Relaxed surfaces of Cd3Mo3Sr4Ba2O18 (P-3)

Miller indices refer to the conventional cell with roughly a = 5.8 Å, c = 14.0 Å. A slab's termination, or an adsorbate's site, needn't be the most stable one. Unless it was free, the lattice is the bulk crystal's, which may come from another functional.

A (0001) slab (4 Ba, 6 Cd, 6 Mo, 36 O and 8 Sr atoms), relaxed in r2SCAN+rVV10:
60
Lattice="5.8459 0 0 0 10.1253 0 0 0 29.7739" pbc="T T F"
Cd 5.706 0.26 8.457
O 3.669 0.467 8.729
O 1.326 1.63 8.876
O 3.491 3.287 9.139
O 4.34 6.386 9.114
O 0.395 8.428 9.078
O 1.236 5.793 9.221
Sr 0.05 3.641 9.277
Sr 2.855 8.391 9.403
Mo 2.938 1.796 9.99
Mo 5.82 6.815 10.047
O 4.595 1.884 10.998
O 2.462 0.22 11.141
O 1.882 2.88 11.179
Sr 2.923 5.22 11.16
O 5.455 5.223 11.24
O 1.436 7.356 11.33
O 4.633 7.885 11.26
Sr 0.059 9.971 11.723
Cd 5.828 3.305 12.424
Cd 2.919 8.503 12.565
O 3.113 6.508 13.64
Ba 0.004 6.721 13.621
O 0.176 1.507 13.734
Ba 2.903 1.663 13.664
O 4.153 4.02 13.745
O 1.454 4.353 13.794
O 1.243 9.17 13.885
O 4.414 9.506 13.872
Mo 2.92 5.024 14.76
Mo 0.002 0.039 15.014
O 4.355 5.682 15.902
O 1.68 6.018 15.889
O 1.469 0.71 15.98
O 4.616 1.043 16.029
O 2.747 3.556 16.04
Ba 0.019 3.4 16.11
O 5.656 8.68 16.134
Ba 2.919 8.467 16.153
Cd 0.004 6.685 17.209
Cd 2.941 1.758 17.35
Sr 2.864 5.217 18.05
O 1.487 7.832 18.443
O 4.136 7.303 18.514
O 3.314 9.965 18.534
O 1.041 2.182 18.595
O 0.461 4.843 18.633
Sr 0 9.968 18.614
O 4.174 3.179 18.776
Mo 2.949 8.373 19.727
Mo 5.83 3.266 19.784
Sr 0.068 6.797 20.371
Sr 2.873 1.422 20.497
O 5.277 1.776 20.635
O 1.687 9.395 20.553
O 2.528 6.76 20.696
O 4.429 8.802 20.66
O 1.597 3.433 20.897
O 5.099 4.596 21.045
Cd 3.063 4.803 21.317

A (01-14) slab (8 Ba, 12 Cd, 12 Mo, 72 O and 16 Sr atoms), relaxed in r2SCAN+rVV10 with the first 48 atoms held:
120
Lattice="5.8459 0 0 0 24.604 0 0 0 27.5963" pbc="T T F"
O 5.631 5.869 12.319
Cd 0 8.116 12.292
O 0.432 10.327 12.35
Mo 0 12.203 12.312
O 5.409 14.061 12.275
Sr 2.923 14.242 12.329
Sr 2.923 22.442 12.331
Ba 2.923 1.912 12.369
O 0.215 2.067 12.402
Mo 0 3.968 12.36
Ba 2.923 6.024 12.352
Sr 2.923 10.099 12.39
Cd 0 16.27 12.36
Sr 2.923 18.299 12.392
O 0.437 18.48 12.446
Mo 0 20.338 12.408
O 5.413 22.213 12.371
Cd 0 24.424 12.429
O 4.311 11.899 13.434
O 4.321 20.03 13.516
O 4.404 3.817 13.609
O 1.835 16.054 13.651
O 1.821 24.192 13.737
O 1.227 4.123 13.82
O 1.696 7.98 13.776
O 1.102 12.515 13.859
O 1.088 20.653 13.946
O 4.365 8.287 13.987
O 4.447 16.677 14.08
O 4.458 0.205 14.162
O 2.491 1.776 15.247
Sr 0 2.005 15.206
Ba 0 6.079 15.244
Mo 2.923 8.135 15.236
O 2.708 10.036 15.194
Ba 0 10.191 15.228
Cd 2.923 12.283 15.167
O 3.355 14.494 15.225
Mo 2.923 16.37 15.188
O 2.486 18.228 15.15
Sr 0 18.409 15.204
Cd 2.923 20.437 15.236
Cd 2.923 3.987 15.305
O 3.138 6.234 15.277
Sr 0 14.265 15.266
Sr 0 22.465 15.268
O 3.36 22.647 15.321
Mo 2.923 24.505 15.284
O 1.645 7.689 8.151
O 1.697 15.789 8.185
O 1.574 24.283 8.211
O 4.397 24.471 8.312
O 4.459 8.275 8.368
O 4.476 16.43 8.455
Mo 2.929 8.102 9.279
Mo 2.936 24.418 9.332
O 2.545 10.054 9.395
Mo 2.931 16.239 9.352
O 2.512 18.191 9.443
O 2.78 1.809 9.463
Cd 2.962 3.981 9.504
Ba 0.03 1.65 9.589
O 3.324 6.11 9.573
Cd 2.985 12.164 9.579
Cd 2.954 20.284 9.62
O 3.107 22.425 9.577
Ba 0.004 22.544 9.591
Sr 5.804 6.293 9.665
Sr 0.055 9.819 9.687
O 3.348 14.285 9.7
Sr 5.812 14.441 9.665
Sr 0.035 17.972 9.776
O 4.903 11.905 10.636
O 1.492 7.912 10.713
O 1.458 16.045 10.745
O 4.844 20.038 10.744
O 1.53 24.304 10.825
O 4.662 3.785 10.862
O 1.409 4.138 11.043
O 4.133 8.362 10.952
O 4.099 16.545 11.042
O 4.188 24.542 10.955
O 1.553 12.504 11.209
O 1.555 20.621 11.297
O 1.368 16.086 16.299
O 1.37 24.203 16.387
O 4.636 3.741 16.645
O 1.514 7.966 16.554
O 4.581 12.166 16.642
O 4.67 20.162 16.554
O 4.107 8.319 16.734
O 1.393 12.404 16.771
O 1.431 4.191 16.883
O 3.925 16.669 16.853
O 1.465 20.662 16.851
O 3.865 0.198 16.961
Sr 2.888 18.735 17.82
Sr 2.868 2.285 17.909
Sr 2.965 5.811 17.931
Sr 2.957 22.266 17.931
O 5.421 22.422 17.896
O 5.444 5.993 18.023
Ba 2.893 10.453 18.007
Ba 2.919 14.164 18.006
O 5.662 14.282 18.019
Cd 5.815 16.423 17.976
Cd 5.783 24.544 18.017
Cd 5.807 8.123 18.092
O 0.142 10.295 18.133
O 0.378 2.05 18.202
O 0.411 18.516 18.153
Mo 5.838 20.468 18.244
Mo 5.84 4.001 18.317
Mo 5.833 12.289 18.264
O 4.293 20.278 19.141
O 4.309 3.829 19.229
O 4.372 12.237 19.284
O 1.277 4.415 19.445
O 1.349 12.424 19.385
O 1.226 20.918 19.411

A (11-20) slab (8 Ba, 12 Cd, 12 Mo, 72 O and 16 Sr atoms), relaxed in r2SCAN+rVV10 with the first 48 atoms held:
120
Lattice="10.1253 0 0 0 13.9739 0 0 0 27.4528" pbc="T T F"
O 5.228 3.366 11.833
O 1.867 12.789 11.828
O 8.584 8.101 12.05
Cd 0 0 12.265
Sr 3.375 1.126 12.265
Mo 6.75 2.271 12.265
Sr 0 3.53 12.265
Cd 3.375 4.574 12.265
Ba 6.75 5.813 12.265
Mo 0 6.987 12.265
Ba 3.375 8.161 12.265
Cd 6.75 9.399 12.265
Sr 0 10.444 12.265
Mo 3.375 11.703 12.265
Sr 6.75 12.848 12.265
O 1.541 5.873 12.48
O 8.258 1.185 12.702
O 4.897 10.608 12.697
O 5.618 1.185 13.353
O 2.239 10.608 13.367
O 9.169 5.873 13.492
O 1.312 1.185 13.663
O 4.478 5.873 13.746
O 0.585 8.101 13.707
O 8.051 10.608 13.653
O 7.137 3.366 13.8
O 3.751 12.789 13.789
O 6.019 8.101 13.961
O 2.823 3.366 14.086
O 9.57 12.789 14.1
O 0.165 3.366 14.755
O 6.93 12.789 14.751
O 3.522 8.101 14.973
Cd 5.063 0 15.188
Sr 8.438 1.126 15.188
Mo 1.688 2.271 15.188
Sr 5.063 3.53 15.188
Cd 8.438 4.574 15.188
Ba 1.688 5.813 15.188
Mo 5.063 6.987 15.188
Ba 8.438 8.161 15.188
Cd 1.688 9.399 15.188
Sr 5.063 10.444 15.188
Mo 8.438 11.703 15.188
Sr 1.688 12.848 15.188
O 6.604 5.873 15.403
O 3.196 1.185 15.625
O 9.96 10.608 15.62
O 4.274 5.798 8.064
O 5.877 8.125 8.077
O 9.92 12.22 8.137
O 7.222 3.236 8.298
O 2.583 3.38 8.302
O 4.177 12.362 8.301
O 7.535 13.228 8.935
Mo 4.993 6.998 9.147
O 3.348 8.16 9.116
Sr 4.938 10.271 9.07
O 0.726 0.887 9.183
Sr 8.44 1.53 9.229
Sr 5.125 3.663 9.206
O 7.373 10.612 9.238
Mo 8.682 11.874 9.315
Sr 2.119 12.844 9.256
Cd 5.269 13.796 9.304
Cd 8.361 4.614 9.354
Ba 1.835 5.828 9.372
Ba 8.197 8.172 9.408
Mo 1.796 2.337 9.489
Cd 1.658 9.405 9.452
O 0.206 3.387 9.621
O 6.507 5.963 9.608
O 3.285 1.192 9.739
O 9.89 10.232 9.796
O 6.41 1.145 10.746
O 4.006 5.997 10.678
O 9.487 5.961 10.713
O 5.696 8.296 10.735
O 2.988 10.662 10.7
O 0.995 8.03 11.042
O 8.977 12.433 11.07
O 2.129 2.973 11.217
O 7.879 3.401 11.263
O 4.51 12.85 11.282
O 0.553 1.124 16.171
O 7.309 10.573 16.19
O 2.934 11 16.236
O 6.211 1.541 16.383
O 4.068 5.944 16.411
O 9.492 5.678 16.718
O 5.701 8.013 16.74
O 8.778 12.829 16.707
O 2.075 3.312 16.753
O 1.057 7.977 16.775
O 5.298 3.742 17.657
O 1.778 12.782 17.714
O 8.681 8.011 17.844
O 4.857 10.587 17.832
Cd 3.404 4.569 18.001
Ba 6.991 5.802 18.045
Mo 3.267 11.637 17.964
Cd 9.919 0.178 18.149
Mo 6.506 2.1 18.137
Ba 3.228 8.146 18.081
Cd 6.827 9.36 18.099
Sr 2.944 1.13 18.197
O 7.815 3.362 18.215
Sr 10.063 10.311 18.247
Sr 6.748 12.444 18.224
O 1.714 5.814 18.336
Mo 0.07 6.976 18.306
O 4.337 13.087 18.27
Sr 0.124 3.703 18.383
O 7.653 0.746 18.517
O 0.886 1.612 19.151
O 2.48 10.594 19.151
O 7.966 10.738 19.155
O 5.268 1.754 19.316
O 9.311 5.849 19.376
O 0.789 8.176 19.389

A (10-12) slab (6 Ba, 9 Cd, 9 Mo, 54 O and 12 Sr atoms), relaxed in r2SCAN+rVV10 with the first 30 atoms held:
90
Lattice="5.8459 0 0 0 17.2566 0 0 0 26.6247" pbc="T T F"
O 2.491 14.138 12
O 2.708 2.685 12.06
O 2.486 8.481 12.051
Ba 0 2.648 12.214
Sr 2.923 5.487 12.187
Sr 0 8.424 12.231
Sr 2.923 11.237 12.185
Sr 0 14.174 12.229
Ba 2.923 17.013 12.202
O 0.432 5.522 12.416
O 0.437 11.179 12.365
O 0.215 16.976 12.356
O 4.321 10.074 13.891
O 4.744 12.728 13.947
O 4.311 4.402 13.962
O 4.758 7.06 14.012
O 4.619 1.18 14.137
O 4.404 15.728 14.078
Mo 0 11.174 14.224
Cd 2.923 14.03 14.209
Cd 2.923 2.661 14.307
Mo 0 5.516 14.292
Cd 2.923 8.345 14.258
Mo 0 16.973 14.258
O 1.442 0.962 14.438
O 1.227 15.51 14.379
O 1.088 9.63 14.503
O 1.102 3.963 14.569
O 1.525 6.616 14.625
O 1.535 12.288 14.553
O 5.558 5.439 7.903
O 5.403 16.81 7.899
O 5.463 11.065 7.953
O 3.078 2.656 8.221
Ba 5.806 2.897 8.178
Ba 3.015 5.701 8.171
O 3.207 13.976 8.244
Sr 3.096 -0.001 8.308
O 3.213 8.452 8.287
Sr 5.694 8.704 8.346
Sr 3.125 11.383 8.284
Sr 5.662 14.423 8.287
O 1.274 7.478 9.927
O 1.202 13.231 9.917
O 1.916 15.805 9.873
O 1.396 1.566 9.995
O 1.789 4.257 10.047
O 1.915 10.119 9.992
Cd 0.016 17.046 10.048
Mo 2.905 2.731 10.144
Cd 5.835 5.669 10.106
Cd 0.004 11.364 10.111
Mo 2.854 14.152 10.108
Mo 2.872 8.496 10.182
O 4.09 1.205 10.262
O 4.418 3.874 10.304
O 3.929 6.883 10.408
O 3.905 12.556 10.373
O 4.462 15.199 10.385
O 4.489 9.503 10.458
O 5.399 5.55 16.121
O 5.41 11.248 16.096
O 5.669 16.909 16.166
Sr 5.827 2.408 16.326
Sr 2.815 5.365 16.337
Sr 0.027 8.193 16.264
Sr 2.852 11.13 16.342
Ba 0.07 13.995 16.326
O 3.21 14.023 16.39
Ba 2.919 16.852 16.35
O 3.518 8.751 16.531
O 3.455 3.029 16.557
O 1.366 3.838 17.838
O 1.423 9.583 17.825
O 1.477 6.97 18.005
O 1.479 1.19 18.152
O 4.182 1.208 18.18
O 4.092 6.789 18.232
Mo 2.86 8.202 18.189
O 1.63 12.681 18.167
Mo 3.018 13.951 18.184
Mo 2.81 2.475 18.254
Cd 5.813 5.408 18.343
O 1.687 15.284 18.287
Cd 0.047 11.139 18.37
O 4.214 12.54 18.474
Cd 5.81 16.842 18.487
O 4.317 15.214 18.569
O 3.435 9.065 19.55
O 3.315 3.313 19.653

A (11-20) slab (8 Ba, 12 Cd, 12 Mo, 72 O and 16 Sr atoms), relaxed in r2SCAN+rVV10 with the first 48 atoms held:
120
Lattice="10.1253 0 0 0 13.9739 0 0 0 27.638" pbc="T T F"
O 0.165 3.366 11.925
O 6.93 12.789 11.921
O 3.522 8.101 12.143
Cd 5.063 0 12.358
Sr 8.438 1.126 12.358
Mo 1.688 2.271 12.358
Sr 5.063 3.53 12.358
Cd 8.438 4.574 12.358
Ba 1.688 5.813 12.358
Mo 5.063 6.987 12.358
Ba 8.438 8.161 12.358
Cd 1.688 9.399 12.358
Sr 5.063 10.444 12.358
Mo 8.438 11.703 12.358
Sr 1.688 12.848 12.358
O 6.604 5.873 12.572
O 3.196 1.185 12.794
O 9.96 10.608 12.79
O 0.555 1.185 13.445
O 7.302 10.608 13.46
O 4.106 5.873 13.585
O 2.988 10.608 13.746
O 6.375 1.185 13.756
O 9.541 5.873 13.838
O 5.647 8.101 13.8
O 2.074 3.366 13.892
O 8.813 12.789 13.882
O 0.956 8.101 14.053
O 7.886 3.366 14.178
O 4.508 12.789 14.193
O 5.228 3.366 14.848
O 1.867 12.789 14.844
O 8.584 8.101 15.066
Cd 0 0 15.28
Sr 3.375 1.126 15.28
Mo 6.75 2.271 15.28
Sr 0 3.53 15.28
Cd 3.375 4.574 15.28
Ba 6.75 5.813 15.28
Mo 0 6.987 15.28
Ba 3.375 8.161 15.28
Cd 6.75 9.399 15.28
Sr 0 10.444 15.28
Mo 3.375 11.703 15.28
Sr 6.75 12.848 15.28
O 1.541 5.873 15.495
O 8.258 1.185 15.717
O 4.897 10.608 15.713
O 9.511 5.801 8.115
O 3.063 10.482 8.084
O 6.495 1.008 8.159
O 7.585 3.577 8.327
O 0.857 8.249 8.287
O 4.122 13.056 8.398
O 4.952 3.255 9.047
O 1.467 12.569 9.059
Mo 10.071 7.032 9.245
O 8.454 8.11 9.245
Mo 6.655 2.362 9.265
Mo 3.172 11.784 9.253
Cd 10.064 0.059 9.54
Sr 9.745 3.685 9.545
Cd 3.334 4.617 9.498
Ba 6.876 5.812 9.513
Ba 3.209 8.281 9.521
Cd 6.768 9.461 9.519
O 1.642 5.884 9.575
Sr 0.169 10.298 9.592
Sr 6.316 12.941 9.572
Sr 3.553 1.136 9.686
O 8.527 1.454 9.823
O 5.129 10.748 9.785
O 5.746 1.263 10.683
O 9.199 5.919 10.715
O 2.382 10.608 10.652
O 1.379 1.197 10.79
O 4.52 5.921 10.833
O 8.147 10.664 10.752
O 7.171 3.469 10.912
O 0.624 8.106 10.881
O 3.78 12.815 10.932
O 6.013 8.114 11.112
O 2.835 3.375 11.25
O 9.564 12.855 11.325
O 5.624 1.119 16.313
O 2.227 10.599 16.388
O 9.175 5.86 16.526
O 1.283 1.159 16.706
O 8.017 10.505 16.726
O 4.438 5.868 16.757
O 0.542 8.053 16.805
O 3.684 12.777 16.848
O 7.041 3.31 16.886
O 5.989 8.055 16.923
O 2.681 3.366 16.986
O 9.442 12.711 16.955
O 6.661 12.52 17.815
O 10.059 3.226 17.853
Sr 4.894 3.676 18.046
Sr 1.51 12.838 17.952
Sr 8.872 1.033 18.066
Cd 8.42 4.513 18.119
Ba 1.854 5.693 18.117
O 3.421 8.09 18.063
Ba 8.312 8.162 18.125
Cd 1.729 9.357 18.14
Sr 5.443 10.289 18.093
Cd 5.124 13.915 18.098
Mo 1.891 2.19 18.385
O 6.734 5.864 18.393
Mo 5.117 6.942 18.393
Mo 8.533 11.612 18.373
O 3.596 1.405 18.579
O 0.11 10.719 18.591
O 0.941 0.918 19.24
O 7.603 10.397 19.311
O 4.206 5.725 19.351
O 5.677 8.173 19.523
O 8.693 12.966 19.479
O 1.999 3.492 19.554

A (0001) slab (8 Ba, 12 Cd, 12 Mo, 72 O and 16 Sr atoms), relaxed in r2SCAN+rVV10 with the first 62 atoms held:
120
Lattice="5.8459 0 0 0 10.1253 0 0 0 43.7478" pbc="T T F"
Mo 0 0 14.887
Mo 2.923 5.063 14.887
O 1.442 0.585 16.001
O 4.619 0.956 16.001
O 2.708 3.522 16.001
O 4.365 5.647 16.001
O 1.696 6.019 16.001
O 5.631 8.584 16.001
Ba 0 3.375 16.061
Ba 2.923 8.438 16.061
Cd 2.923 1.688 17.299
Cd 0 6.75 17.299
Sr 0 0 18.344
Sr 2.923 5.063 18.344
O 1.102 2.239 18.508
O 4.311 2.988 18.508
O 0.432 4.897 18.508
O 4.025 7.302 18.508
O 1.388 8.051 18.508
O 3.355 9.96 18.508
Mo 0 3.375 19.603
Mo 2.923 8.438 19.603
Sr 2.923 1.688 20.748
O 5.409 1.867 20.689
O 1.525 3.751 20.689
O 4.758 4.508 20.689
Sr 0 6.75 20.748
O 2.486 6.93 20.689
O 4.447 8.813 20.689
O 1.835 9.57 20.689
Cd 0 0 21.874
Cd 2.923 5.063 21.874
Sr 0 3.375 23
Sr 2.923 8.438 23
O 4.011 0.555 23.058
O 1.398 1.312 23.058
O 3.36 3.196 23.058
O 1.088 5.618 23.058
O 4.321 6.375 23.058
O 0.437 8.258 23.058
Mo 2.923 1.688 24.145
Mo 0 6.75 24.145
O 2.491 0.165 25.24
O 4.458 2.074 25.24
O 1.821 2.823 25.24
O 5.413 5.228 25.24
O 1.535 7.137 25.24
O 4.744 7.886 25.24
Sr 0 0 25.404
Sr 2.923 5.063 25.404
Cd 0 3.375 26.448
Cd 2.923 8.438 26.448
O 0.215 1.541 27.747
Ba 2.923 1.688 27.686
O 4.15 4.106 27.747
O 1.481 4.478 27.747
O 3.138 6.604 27.747
Ba 0 6.75 27.686
O 1.227 9.169 27.747
O 4.404 9.541 27.747
Mo 0 0 28.861
Mo 2.923 5.063 28.861
Cd 5.714 0.195 8.359
O 3.698 0.363 8.776
O 1.306 1.56 8.901
O 3.552 3.124 9.002
O 4.428 6.355 9.01
O 0.423 8.416 9.131
Sr 0.075 3.604 9.275
O 1.303 5.761 9.278
Sr 2.865 8.283 9.383
Mo 2.95 1.75 9.977
Mo 5.831 6.758 10.048
O 2.47 0.187 11.138
O 4.558 1.909 11.059
O 1.893 2.885 11.13
O 5.425 5.189 11.218
O 4.617 7.808 11.24
Sr 2.9 5.211 11.37
O 1.43 7.313 11.37
Sr 0.053 9.943 11.591
Cd 5.842 3.336 12.442
Cd 2.921 8.487 12.52
Ba 2.927 1.719 13.621
O 0.217 1.531 13.736
Ba 5.843 6.702 13.652
O 4.175 4.099 13.771
O 1.501 4.439 13.753
O 3.126 6.598 13.782
O 1.232 9.174 13.797
O 4.407 9.551 13.768
O 1.422 0.624 29.995
O 4.594 0.963 29.977
O 2.706 3.531 30.011
O 4.361 5.637 29.98
O 1.69 6.014 29.951
O 5.642 8.59 29.966
Ba 5.841 3.344 30.127
Ba 2.926 8.486 30.096
Cd 0.002 6.701 31.228
Cd 2.927 1.727 31.306
Sr 2.87 5.245 32.157
O 1.493 7.875 32.378
Sr 0.023 9.977 32.378
O 4.152 7.38 32.507
O 3.343 9.999 32.53
O 1.029 2.178 32.618
O 0.453 4.876 32.61
O 4.211 3.153 32.688
Mo 2.938 8.43 33.7
Mo 5.819 3.313 33.771
Sr 0.058 6.905 34.365
Sr 2.848 1.458 34.473
O 1.62 9.427 34.469
O 2.499 6.772 34.617
O 5.217 1.939 34.746
O 4.341 8.833 34.738
O 1.617 3.502 34.847
O 5.071 4.7 34.972
Cd 3.055 4.867 35.389
